Relaxed structures from a DFT study of the aqueous cleavage of the Ta-O bond of TaO(OH)2-OTaO(OH)2 (a cluster model of Ta2O5) by acid hydrolysis with H3O⁺; 4 further explicit waters, hydrolysis

They can include metastable forms and fragments. Learned potentials proposed many of the starting structures.

The reactants' complex (15 H, 12 O and 2 Ta atoms, charge +1, singlet), relaxed in B3LYP-D4 in a continuum of water:
29
pbc="F F F"
O -1.584 2.215 0.455
Ta -1.082 0.906 1.538
O -1.42 1.542 3.345
O 0.969 1.636 1.952
O 0.019 -0.378 0.574
Ta 0.509 -1.823 -0.571
O -0.321 -0.445 -2.125
O 2.256 -1.157 -0.964
O -1.687 -2.225 -0.306
O 0.321 -3.12 -1.986
O 0.119 2.127 -1.695
O 0.964 -3.124 0.774
O -2.563 -0.405 1.437
O 2.385 1.512 -0.289
H -1.094 1.093 4.14
H 1.064 2.487 2.408
H 2.467 -0.215 -0.746
H -2.011 -3.134 -0.216
H -0.374 -3.353 -2.618
H -0.153 -0.681 -3.051
H -2.15 -1.649 0.368
H -0.02 2.778 -2.399
H -0.159 0.541 -2.031
H 1.156 -2.894 1.697
H 1.591 1.633 1.163
H -3.49 -0.121 1.445
H 1.68 1.853 -0.894
H -0.549 2.315 -0.989
H 3.156 2.087 -0.417

The products' complex (15 H, 12 O and 2 Ta atoms, charge +1, singlet), relaxed in B3LYP-D4 in a continuum of water:
29
pbc="F F F"
O -0.789 1.419 2.146
Ta -1.996 1.867 0.921
O -3.235 3.17 1.578
O -2.944 0.308 0.402
O -0.907 2.472 -0.57
Ta 2.251 -0.356 0.316
O 3.657 0.252 -0.852
O 1.873 1.319 1.189
O 0.823 0.421 -1.187
O 1.86 -2.043 -0.544
O -0.66 -1.414 -2.511
O 3.417 -1.098 1.649
O -1.573 -1.985 0.001
O 0.412 -0.912 1.415
H -3.171 3.618 2.436
H -2.519 -0.587 0.304
H 1.015 1.607 1.562
H 0.287 -0.221 -1.72
H 1.021 -2.501 -0.696
H 3.528 0.721 -1.691
H 0.249 1.201 -0.99
H -0.126 -2.067 -2.991
H -1.311 -1.089 -3.154
H 3.766 -0.605 2.408
H -1.323 2.864 -1.356
H -1.943 -2.871 0.135
H -1.308 -1.924 -0.949
H -0.289 -1.424 0.924
H -0.065 -0.144 1.821
